Relaxed surfaces of MgBi2O6 (I4/m)

Miller indices refer to the conventional cell with roughly a = 10.8 Å, c = 9.8 Å. A slab's termination, or an adsorbate's site, needn't be the most stable one. Unless it was free, the lattice is the bulk crystal's, which may come from another functional.

A (132) slab (32 Bi, 16 Mg and 96 O atoms), relaxed in r2SCAN with the first 54 atoms held:
144
Lattice="9.0771 0 0 -1.364 22.4696 0 0 0 25.5722" pbc="T T F"
O -0.161 13.028 10.708
O 3.236 5.599 10.852
Mg 5.941 2.796 10.962
O 1.774 20.214 10.976
O 4.913 20.35 11.018
Mg 0.044 21.439 11.082
O 8.893 0.331 11.209
Bi 7.859 17.87 11.247
Bi 3.299 21.706 11.154
O 2.966 0.489 11.259
O 1.509 15.081 11.354
O 4.867 7.638 11.515
O 5.948 0.811 11.642
O 7.962 15.833 11.785
O 7.864 7.979 11.909
O 1.937 8.104 11.928
Bi 1.594 13.047 11.912
Bi 6.154 9.21 12.005
Bi 0.313 9.47 12.088
Bi 4.873 5.633 12.181
O 4.53 10.576 12.164
O 7.68 10.701 12.183
O 7.582 2.846 12.307
O 0.518 17.868 12.451
O 1.6 11.042 12.578
O 4.958 3.598 12.738
Bi 7.685 0.81 12.846
O 3.501 18.191 12.834
O 6.651 18.349 12.884
Bi 1.804 19.443 12.939
Mg 5.059 19.71 13.011
Mg 0.526 15.884 13.131
O 0.19 20.799 13.075
O 3.329 20.935 13.116
O 3.231 13.08 13.241
O 6.628 5.652 13.385
O 6.306 21.258 13.509
O 0.626 13.829 13.654
O 0.527 5.975 13.778
O 3.667 6.11 13.82
Mg 3.331 11.026 13.764
Mg 7.874 7.2 13.884
Bi 6.613 3.63 14.049
Bi 2.053 7.467 13.956
O 6.283 8.561 14.011
O 0.356 8.718 14.061
O 0.263 0.842 14.156
O 2.257 15.867 14.316
O 3.338 9.041 14.444
O 6.716 1.593 14.587
O 5.253 16.209 14.711
O -0.673 16.334 14.73
Bi -1.016 21.276 14.713
Bi 3.544 17.439 14.806
Bi 2.022 6.449 7.24
O 2.814 1.689 7.343
O 8.611 2.315 7.333
O 0.339 4.997 7.412
Mg 1.428 3.112 7.456
O 5.785 4.451 7.56
O 2.812 4.515 7.652
O 1.244 13.551 7.67
O 7.026 18.806 7.711
O 4.682 14.571 7.817
Mg 4.382 21.778 7.857
O 4.379 19.913 8.138
O 4.321 11.892 8.188
O 7.573 11.985 8.165
Bi 7.691 4.014 8.252
Bi 6.108 13.284 8.286
Mg 3.104 13.531 8.435
Mg 7.089 16.995 8.403
O 3.818 6.786 8.487
Bi 1.413 9.811 8.492
O 1.397 14.666 8.458
O 6.195 21.931 8.538
O 7.349 15.003 8.653
O 1.344 7.75 8.811
Bi 4.312 4.828 9.049
O 0.008 22.246 9.138
Bi 8.76 1.008 9.187
Bi 6.056 19.727 9.241
O 3.199 22.433 9.163
Bi 2.912 1.303 9.289
O 1.147 2.529 9.468
O -0.236 17.077 9.498
O 7.226 2.401 9.557
O 3.101 9.614 9.699
O 4.241 2.879 9.823
O 6.112 9.945 10.027
Bi -0.144 15.051 10.048
O 0.171 10.152 10.081
O 6.138 17.708 10.06
Bi 4.412 11.192 10.154
Mg 7.654 11.48 10.207
O 2.8 12.591 10.247
Mg 3.097 7.624 10.287
O 5.906 12.712 10.297
O 5.944 4.906 10.414
O 7.818 19.858 10.564
O 5.151 11.093 14.882
Bi 6.754 17.665 14.85
O 1.94 18.883 14.934
Bi 2.233 13.887 15.01
O 5.108 18.946 14.957
O 8.328 3.617 15.274
O -1.045 19.267 15.399
O 2.276 3.946 15.473
O 5.356 4.088 15.639
O 2.595 11.903 15.593
Bi 0.543 5.201 15.728
Bi 5.129 9.06 15.685
Mg 3.876 5.559 15.82
O 8.019 6.518 15.923
O 2.081 6.695 15.921
Mg 8.207 1.674 16.025
O 3.965 14.106 16.27
Mg 0.708 19.182 16.327
O 0.528 21.166 16.357
O 5.055 7.092 16.467
O 7.061 22.058 16.469
Bi 4.485 12.065 16.564
O 0.965 14.245 16.592
Mg 5.02 15.726 16.723
O 6.842 9.094 16.762
Bi -0.672 15.536 16.765
O 3.521 17.009 16.755
O 6.711 16.883 16.859
O 0.985 1.63 17.14
Bi 2.352 3.236 17.389
O 4.243 10.204 17.358
O 6.44 14.308 17.405
O 0.408 17.549 17.396
O 6.955 1.964 17.558
Bi 5.615 3.42 17.624
Bi 6.895 7.093 17.629
O 0.752 4.496 17.73
O 3.819 4.686 17.727
O 6.248 12.991 17.661
O 3.905 2.009 17.902
Bi -0.508 22.173 17.869
O 6.558 5.021 18.37
O 0.909 16.958 18.564
O -0.047 16.146 18.982

A (321) slab (32 Bi, 16 Mg and 96 O atoms), relaxed in r2SCAN with the first 52 atoms held:
144
Lattice="9.0771 0 0 3.9743 21.925 0 0 0 25.7568" pbc="T T F"
Mg 3.331 2.874 10.847
O 9.914 20.963 10.807
Bi 7.483 10.396 11.058
O 4.865 14.237 11.098
O 8.015 14.211 11.262
Bi 4.908 16.338 11.308
O 12.89 21.17 11.272
O 4.105 6.654 11.392
O 4.972 4.055 11.494
O 9.238 11.464 11.613
Bi 8.144 16.296 11.578
O 5.036 18.423 11.624
Bi 1.594 0.314 11.827
O 8.187 18.397 11.787
Mg 5.746 7.835 12.038
O 3.138 11.671 12.078
O 6.277 11.648 12.218
O 11.169 18.595 12.247
Bi 3.168 13.772 12.265
O 2.347 4.105 12.359
O 3.231 1.488 12.451
Mg 6.423 13.717 12.536
O 7.477 8.903 12.554
O 3.284 15.87 12.601
O 6.434 15.831 12.721
Bi 3.828 19.673 12.784
Bi 4.003 5.263 12.973
O 10.474 9.104 13.035
O 4.547 9.065 13.156
Mg 10.485 11.218 13.221
O 9.431 16.032 13.203
O 0.626 1.523 13.306
O 5.483 20.831 13.398
O 5.739 6.34 13.51
Bi 4.663 11.163 13.492
O 10.631 13.287 13.539
O 4.693 13.264 13.679
Mg 11.162 17.1 13.719
Bi 2.263 2.696 13.93
O 8.721 6.538 13.969
O 2.794 6.512 14.133
O 7.67 13.471 14.143
Bi 8.764 8.639 14.179
O 11.936 20.88 14.263
Bi 2.923 8.597 14.449
O 3.725 18.281 14.365
O 4.018 3.765 14.485
O 8.893 10.724 14.495
O 2.966 10.698 14.659
Bi 9.425 14.54 14.698
Mg 0.526 0.136 14.91
O 6.994 3.972 14.949
O 8.076 2.859 7.2
Bi 5.484 20.769 7.161
O 9.094 6.993 7.271
O 10.842 11.99 7.305
O 1.992 2.573 7.438
O 6.783 9.455 7.365
Bi 2.177 4.641 7.721
O 7.891 6.626 7.693
O 2.66 12.754 7.72
O 7.23 21.591 7.656
Bi 6.067 2.058 8.073
Mg 7.912 4.67 8.051
Mg 8.285 10.437 8.085
Bi 3.595 18.069 8.196
O 10.104 21.744 8.218
O 0.224 -0.001 8.286
O 4.877 6.934 8.408
O 10.042 11.423 8.363
Bi 9.425 2.121 8.637
O 9.504 14.352 8.593
O 5.344 19.129 8.585
O 6.189 4.243 8.726
O 9.6 4.323 8.933
Bi 6.528 8.142 8.855
O 8.363 19.343 9.221
O 3.344 4.384 9.397
O 7.571 11.816 9.42
O 11.533 19.307 9.356
Bi 8.397 21.503 9.375
Mg 10.912 15.442 9.466
O 7.615 1.654 9.573
O 8.372 9.169 9.623
O 3.581 16.477 9.558
Mg 11.627 21.488 9.634
O 4.51 1.605 9.696
Bi 5.076 5.456 9.909
Bi 9.188 12.996 10.028
O 6.587 16.799 10.137
O 9.758 16.805 10.254
Mg 6.612 18.941 10.301
O 1.535 1.825 10.35
O 6.72 6.714 10.434
O 5.763 9.322 10.477
Bi 9.869 18.918 10.65
O 6.731 20.975 10.613
O 11.002 13.926 10.674
O 1.1 3.96 15.144
Bi 7.039 6.017 15.107
O 5.906 11.009 15.083
O 11.144 15.613 15.28
O 10.188 18.221 15.323
O 2.322 1.185 15.407
Mg 1.219 5.994 15.456
O 7.15 8.13 15.502
O 10.32 8.136 15.619
Bi 7.719 11.939 15.729
Bi 11.832 19.479 15.848
O 8.423 1.405 16.061
Mg 5.281 3.447 16.123
O 8.536 15.767 16.134
O 5.318 1.356 16.184
O 4.249 8.458 16.199
Mg 5.996 9.493 16.291
O 9.337 13.119 16.337
Bi 8.511 3.432 16.381
O 5.375 5.628 16.401
O 4.486 20.551 16.36
O 8.545 5.592 16.536
O 7.307 20.612 16.824
Bi 10.38 16.793 16.902
O 10.719 20.692 17.031
Bi 3.509 0.89 17.12
O 2.487 5.807 17.171
O 7.404 10.584 17.163
O 12.031 18.001 17.349
O 6.866 13.512 17.394
O 3.633 3.011 17.471
O 6.804 3.191 17.538
Bi 4.236 6.866 17.561
Bi 6.867 0.952 17.684
Mg 8.623 14.498 17.672
Mg 8.996 20.266 17.706
O 5.171 12.181 18.037
Bi 5.654 20.294 18.036
O 9.677 3.344 18.101
O 9.017 18.309 18.064
O 1.865 0.437 18.319
O 10.125 15.48 18.392
O 6.066 12.945 18.452
O 7.814 17.942 18.486
O 4.857 0.151 18.557
Bi 2.346 4.166 18.596

A (102) slab (40 Bi, 20 Mg and 120 O atoms), relaxed in r2SCAN with the first 69 atoms held:
180
Lattice="10.8351 0 0 0 23.7566 0 0 0 25.5458" pbc="T T F"
O 3.749 0.881 10.918
O 7.154 8.804 10.917
Bi 1.802 5.102 11.035
Mg 1.62 1.321 11.115
O 10.406 1.357 11.132
O 3.149 17.036 11.06
O 0.456 17.073 11.079
Bi 9.202 17.134 11.104
O 7.682 1.425 11.162
Mg 9.052 13.348 11.182
O 3.681 9.635 11.291
O 7.112 17.56 11.295
O 9.141 6.484 11.656
O 1.743 14.434 11.67
Bi 7.051 6.91 11.848
Bi 7.22 10.709 11.775
O 8.566 22.642 11.801
Bi 3.784 22.741 11.844
O 5.873 22.681 11.816
O 2.269 7.008 11.891
O 4.962 6.969 11.876
Bi 3.616 18.942 11.917
O 9.092 15.217 12.022
O 1.694 23.166 12.036
O 3.723 12.09 12.397
O 7.154 20.016 12.401
O 3.153 4.469 12.53
Mg 1.783 16.303 12.51
O 0.429 4.537 12.56
Mg 9.215 4.573 12.577
Bi 1.633 12.517 12.587
O 7.687 12.615 12.632
O 10.38 12.578 12.613
Bi 9.033 0.792 12.657
O 7.086 5.013 12.774
O 3.681 20.847 12.774
O 1.736 1.867 13.138
O 9.167 17.701 13.138
O 5.873 10.137 13.299
O 8.566 10.1 13.28
Bi 3.784 10.197 13.325
Mg 7.037 18.141 13.335
Bi 7.22 21.922 13.255
Mg 3.635 6.411 13.402
O 2.265 18.245 13.382
O 4.989 18.177 13.352
O 9.099 2.699 13.511
O 1.694 10.624 13.515
O 7.161 7.498 13.89
O 3.723 23.304 13.876
Bi 1.802 3.772 13.995
O 0.456 15.745 14.036
O 3.149 15.706 14.021
O 10.38 0.033 14.096
O 7.687 0.072 14.111
Bi 9.033 12.006 14.137
Bi 9.202 15.804 14.064
Bi 1.633 23.73 14.068
O 3.675 8.28 14.242
O 7.112 16.23 14.256
O 9.141 5.154 14.617
O 1.736 13.079 14.621
Mg 7.2 9.366 14.73
O 8.571 21.289 14.75
O 4.962 5.641 14.833
Bi 7.051 5.58 14.807
Mg 3.798 21.393 14.797
O 5.847 21.357 14.78
O 2.269 5.678 14.852
O 1.829 4.527 7.205
O 4.087 17.732 7.197
Bi 7.053 1.285 7.374
O 8.721 12.374 7.434
O 5.877 12.825 7.4
Bi 3.747 12.87 7.434
Bi 6.906 21.037 7.444
Bi 4.525 9.26 7.494
O 4.935 20.905 7.502
O 3.581 2.005 7.631
O 9.18 6.643 7.696
O 1.583 13.104 7.686
O 6.641 9.955 7.934
O 10.407 2.59 8.113
Bi 9.136 14.417 8.108
O 3.45 18.39 8.052
Bi 1.63 2.806 8.181
Mg 1.913 6.266 8.176
O 0.496 18.522 8.188
O 7.507 19.139 8.187
O 7.555 2.934 8.442
O 3.744 10.946 8.381
Mg 9.422 18.431 8.448
O 2.677 8.108 8.512
O 9.182 7.901 8.6
O 5.791 0.251 8.746
O 8.411 0.349 8.654
Bi 7.187 11.877 8.697
O 1.791 15.734 8.685
Bi 3.722 0.368 8.925
O 1.654 0.775 9.024
Mg 7.232 8.361 8.982
Mg 3.874 20.333 9
O 5.225 8.078 9.069
O 9.083 16.606 9.134
O 3.701 13.461 9.42
O 7.748 13.815 9.549
Bi 1.708 17.607 9.505
O 7.135 21.43 9.519
O 3.196 5.71 9.632
O 0.479 5.878 9.559
Bi 9.234 5.942 9.644
Bi 1.613 13.873 9.621
Bi 9.07 2.16 9.693
O 10.384 13.869 9.715
O 7.193 6.339 9.772
O 3.581 22.191 9.759
O 1.778 3.171 10.206
O 8.542 11.266 10.283
O 9.197 19.151 10.34
O 2.437 19.557 10.257
Mg 7.19 23.286 10.282
Bi 3.638 7.725 10.38
O 5.844 11.468 10.387
Mg 3.814 11.564 10.362
O 5.061 19.502 10.393
Bi 7.133 19.48 10.36
O 9.225 4.033 10.552
O 1.706 11.946 10.587
Bi 3.556 17.565 14.872
O 8.868 13.9 14.993
O 1.647 21.825 15.017
O 3.228 3.068 15.357
O 10.48 11.281 15.439
O 7.316 18.687 15.405
O 0.448 3.136 15.454
O 3.554 10.641 15.518
Mg 1.629 11.352 15.507
O 7.031 3.683 15.632
Mg 9.063 23.401 15.563
Bi 9.175 3.208 15.676
O 7.868 11.053 15.69
Bi 1.767 14.965 15.674
O 3.746 19.505 15.687
O 1.793 0.547 16.184
O 9.12 16.322 16.217
Bi 7.094 16.751 16.241
Bi 7.204 20.588 16.198
Bi 3.83 8.698 16.275
O 5.936 8.967 16.32
O 5.02 16.813 16.35
O 2.232 16.986 16.323
O 9.04 1.344 16.387
Bi 3.719 4.9 16.502
Mg 1.825 2.514 16.731
O 7.385 6.309 16.814
O 3.254 14.108 16.751
O 0.259 14.513 16.891
Mg 4.927 14.86 16.932
O 3.721 21.872 16.939
Mg 9.159 14.298 16.97
Bi 1.658 22.295 17.047
O 8.957 21.99 17.071
Bi 9.348 10.872 17.196
O 4.171 6.952 17.277
O 0.938 10.639 17.34
O 6.879 14.981 17.265
Mg 7.096 4.336 17.528
O 8.996 3.923 17.576
O 2.318 4.122 17.716
Bi 3.749 19.879 17.741
O 6.032 20.126 17.746
O 5.223 4.522 17.798
O 8.585 9.058 17.774
Bi 6.771 7.9 17.925
O 2.374 9.033 18.005
O 8.958 12.609 18.044
O 1.666 20.464 18.009
O 10.537 23.208 17.999
O 1.917 10.275 18.259
O 9.585 22.364 18.309

A (102) slab (40 Bi, 20 Mg and 120 O atoms), relaxed in r2SCAN with the first 69 atoms held:
180
Lattice="10.8351 0 0 0 23.7566 0 0 0 25.5458" pbc="T T F"
O 3.749 0.881 10.918
O 7.154 8.804 10.917
Bi 1.802 5.102 11.035
Mg 1.62 1.321 11.115
O 10.406 1.357 11.132
O 3.149 17.036 11.06
O 0.456 17.073 11.079
Bi 9.202 17.134 11.104
O 7.682 1.425 11.162
Mg 9.052 13.348 11.182
O 3.681 9.635 11.291
O 7.112 17.56 11.295
O 9.141 6.484 11.656
O 1.743 14.434 11.67
Bi 7.051 6.91 11.848
Bi 7.22 10.709 11.775
O 8.566 22.642 11.801
Bi 3.784 22.741 11.844
O 5.873 22.681 11.816
O 2.269 7.008 11.891
O 4.962 6.969 11.876
Bi 3.616 18.942 11.917
O 9.092 15.217 12.022
O 1.694 23.166 12.036
O 3.723 12.09 12.397
O 7.154 20.016 12.401
O 3.153 4.469 12.53
Mg 1.783 16.303 12.51
O 0.429 4.537 12.56
Mg 9.215 4.573 12.577
Bi 1.633 12.517 12.587
O 7.687 12.615 12.632
O 10.38 12.578 12.613
Bi 9.033 0.792 12.657
O 7.086 5.013 12.774
O 3.681 20.847 12.774
O 1.736 1.867 13.138
O 9.167 17.701 13.138
O 5.873 10.137 13.299
O 8.566 10.1 13.28
Bi 3.784 10.197 13.325
Mg 7.037 18.141 13.335
Bi 7.22 21.922 13.255
Mg 3.635 6.411 13.402
O 2.265 18.245 13.382
O 4.989 18.177 13.352
O 9.099 2.699 13.511
O 1.694 10.624 13.515
O 7.161 7.498 13.89
O 3.723 23.304 13.876
Bi 1.802 3.772 13.995
O 0.456 15.745 14.036
O 3.149 15.706 14.021
O 10.38 0.033 14.096
O 7.687 0.072 14.111
Bi 9.033 12.006 14.137
Bi 9.202 15.804 14.064
Bi 1.633 23.73 14.068
O 3.675 8.28 14.242
O 7.112 16.23 14.256
O 9.141 5.154 14.617
O 1.736 13.079 14.621
Mg 7.2 9.366 14.73
O 8.571 21.289 14.75
O 4.962 5.641 14.833
Bi 7.051 5.58 14.807
Mg 3.798 21.393 14.797
O 5.847 21.357 14.78
O 2.269 5.678 14.852
O 1.853 4.513 7.198
O 4.087 17.708 7.164
Bi 7.035 1.288 7.38
O 8.66 12.389 7.432
Bi 3.717 12.906 7.432
O 5.841 12.88 7.392
Bi 6.911 21.025 7.444
O 8.384 7.821 7.515
Bi 4.413 9.285 7.482
O 4.937 20.893 7.494
O 3.59 1.994 7.631
O 1.562 13.136 7.683
O 6.531 10.02 7.943
O 9.508 7.345 7.969
O 3.475 18.37 8.03
O 10.405 2.641 8.138
Bi 9.118 14.431 8.114
Bi 1.639 2.798 8.186
Mg 1.987 6.224 8.192
O 0.497 18.512 8.183
O 7.507 19.133 8.19
O 7.563 2.935 8.446
O 3.678 10.979 8.378
Mg 9.419 18.427 8.447
O 2.623 8.109 8.518
O 8.411 0.341 8.637
Bi 7.132 11.917 8.705
O 1.79 15.745 8.685
O 5.795 0.253 8.758
Bi 3.722 0.36 8.928
O 1.648 0.774 9.017
O 5.143 8.106 9.045
Mg 7.068 8.419 8.988
Mg 3.883 20.332 8.999
O 9.088 16.598 9.131
O 3.688 13.48 9.42
Bi 1.704 17.616 9.515
O 7.133 21.427 9.515
Bi 9.231 5.834 9.648
O 0.544 5.872 9.567
O 7.732 13.834 9.561
Bi 1.603 13.889 9.629
Bi 9.069 2.128 9.692
O 3.256 5.709 9.66
O 7.197 6.465 9.735
O 10.374 13.86 9.707
O 3.578 22.186 9.754
O 1.802 3.167 10.206
O 2.439 19.551 10.239
O 8.518 11.266 10.262
O 9.202 19.143 10.334
Mg 7.187 23.275 10.294
Bi 3.613 7.725 10.393
O 5.824 11.486 10.404
Mg 3.798 11.577 10.364
O 5.059 19.496 10.389
Bi 7.135 19.484 10.376
O 9.193 3.984 10.603
O 1.699 11.953 10.584
Bi 3.554 17.559 14.868
O 8.87 13.893 14.993
O 1.636 21.84 15.007
O 3.218 3.075 15.368
O 10.48 11.26 15.432
O 7.245 18.708 15.407
O 0.441 3.149 15.462
O 3.558 10.639 15.518
Mg 1.631 11.361 15.514
Mg 9.086 23.316 15.512
O 7.024 3.673 15.614
O 3.647 19.496 15.641
Bi 9.163 3.172 15.653
O 7.865 11.054 15.687
Bi 1.767 14.966 15.684
O 1.831 0.551 16.152
O 9.114 16.34 16.195
Bi 7.085 16.801 16.227
Bi 3.83 8.695 16.277
O 5.94 8.95 16.323
O 5.007 16.796 16.315
O 2.218 16.977 16.322
Bi 7.129 20.6 16.316
O 9.069 1.293 16.358
Bi 3.703 4.904 16.49
Mg 1.803 2.494 16.742
O 3.271 14.1 16.739
O 7.367 6.281 16.833
O 0.27 14.441 16.886
Mg 4.941 14.871 16.916
O 3.684 21.823 16.93
Mg 9.159 14.33 16.966
Bi 1.641 22.337 17.04
O 10.046 22.38 17.076
Bi 9.349 10.887 17.189
O 4.134 6.941 17.272
O 0.94 10.641 17.342
O 6.891 15.039 17.272
Mg 7.065 4.298 17.517
O 8.963 3.85 17.574
O 2.292 4.128 17.714
O 8.617 9.041 17.72
Bi 3.635 19.795 17.71
O 5.19 4.476 17.786
O 5.74 19.867 17.758
Bi 6.805 7.906 17.928
O 2.38 9.041 18.01
O 8.937 12.621 18.036
O 1.597 20.57 18.078
O 1.921 10.282 18.261
O 10.083 22.894 18.37
O 0.341 23.64 18.49

A (123) slab (32 Bi, 16 Mg and 96 O atoms), relaxed in r2SCAN with the first 51 atoms held:
144
Lattice="9.0771 0 0 2.6103 23.3491 0 0 0 25.2319" pbc="T T F"
Mg 4.695 1.117 10.997
Bi 5.568 8.922 10.991
Bi 6.438 16.705 10.991
O 3.711 3.044 11.287
O 4.6 10.81 11.279
O 5.469 18.593 11.278
Mg 2.567 6.642 11.383
Bi 3.417 14.431 11.394
Bi 4.287 22.214 11.395
Bi 8.388 6.437 11.568
Mg 9.238 14.226 11.58
Bi 10.128 22.003 11.568
O 6.336 2.274 11.685
O 7.205 10.057 11.684
O 8.094 17.823 11.675
Bi 5.367 4.162 11.972
Bi 6.237 11.945 11.972
Mg 7.11 19.751 11.966
O 4.158 5.797 12.457
O 5.031 13.58 12.46
O 5.911 21.339 12.456
O 7.103 5.173 12.626
O 1.008 5.669 12.563
O 7.992 12.967 12.609
O 1.891 13.472 12.551
O 8.841 20.738 12.623
O 2.761 21.255 12.55
O 4.702 0.611 13.033
O 5.574 8.395 13.036
O 6.423 16.166 13.05
O 1.72 0.114 13.096
O 2.577 7.878 13.109
O 3.447 15.661 13.108
O 8.504 7.794 13.203
O 9.385 15.552 13.199
O 10.257 23.336 13.202
Bi 6.438 1.621 13.687
Mg 7.305 9.382 13.693
Bi 8.178 17.187 13.687
O 5.469 3.509 13.974
O 6.322 11.309 13.984
O 7.21 19.075 13.975
Bi 4.287 7.13 14.091
Mg 5.177 14.907 14.079
Bi 6.027 22.696 14.091
Bi 1.051 6.919 14.264
Bi 1.921 14.702 14.265
Mg 2.772 22.491 14.276
O 8.094 2.739 14.372
O 8.946 10.539 14.381
O 9.815 18.322 14.38
O 4.283 4.985 7.449
O 8.17 6.273 7.601
O 2.075 7.276 7.628
O 9.053 14.676 7.587
O 3.047 15.274 7.625
O 9.902 22.111 7.574
O 3.857 23.097 7.644
O 5.068 6.047 7.733
O 3.423 11.185 7.673
O 2.762 10.063 7.75
O 5.938 14.509 7.835
O 6.763 22.403 7.791
O 4.09 18.198 8.102
O 2.158 2.62 8.249
Bi 3.928 8.127 8.177
Mg 4.732 16.136 8.295
Bi 2.857 0.608 8.365
Mg 2.539 21.967 8.639
Bi 0.749 6.184 8.7
Bi 1.707 14.286 8.665
Bi 8.414 21.688 8.812
Mg 6.773 5.757 8.947
Bi 7.513 13.942 8.859
O 4.58 1.737 8.959
O 5.397 9.629 9.015
O 6.429 17.295 9.018
Bi 3.658 3.69 9.23
Mg 4.565 11.557 9.35
Bi 5.325 19.193 9.277
O 9.264 13.072 9.709
O 7.142 20.2 9.715
O 4.157 20.906 9.703
O 2.358 5.27 9.764
O 3.249 13.098 9.751
O 5.501 4.608 9.945
O 6.324 12.465 9.904
O 10.051 20.775 9.901
O 8.421 5.098 9.992
O 3.858 7.818 10.291
O 4.689 15.721 10.348
O 2.946 0.178 10.407
O 6.795 7.286 10.44
O 9.88 7.412 10.402
O 2.575 23 10.431
O 10.77 15.284 10.478
O 8.511 22.919 10.513
O 7.691 15.091 10.568
Mg 7.12 4.646 14.633
Bi 7.965 12.433 14.622
Bi 8.837 20.197 14.621
O 6.8 14.071 15.06
O 7.726 21.859 15.095
O 2.755 6.139 15.236
O 5.891 6.18 15.155
O 8.86 5.607 15.261
O 9.749 13.309 15.304
O 10.639 21.122 15.269
O 3.626 14.023 15.354
O 4.581 21.817 15.353
O 3.585 0.621 15.752
O 6.437 1.162 15.83
O 4.367 8.343 15.769
O 1.991 16.111 15.791
O 5.342 16.154 15.844
O 8.184 16.714 15.789
O 7.272 8.867 15.923
O 0.264 0.438 15.956
O 1.182 8.232 15.968
Bi 8.291 2.099 16.307
Mg 9.976 17.673 16.282
Bi 9.051 9.911 16.358
O 7.858 11.741 16.59
O 8.835 19.529 16.636
O 7.276 3.991 16.699
Mg 8.036 23.009 16.745
Bi 7.089 15.222 16.777
Bi 5.994 7.404 16.851
Mg 2.799 7.158 17.027
Bi 3.804 15.361 17.022
Bi 4.94 23.011 17.165
Bi 8.959 5.167 17.301
Mg 9.414 12.812 17.291
Bi 10.465 20.599 17.3
O 0.629 3.164 17.415
O 2.24 18.821 17.488
O 10.224 10.948 17.587
O 8.695 14.544 17.77
O 7.629 6.685 17.892
O 9.677 22.284 17.906
O 1.475 6.051 18.034
O 5.639 14.616 18.036
O 6.685 22.439 18.002
O 4.504 7.012 18.1
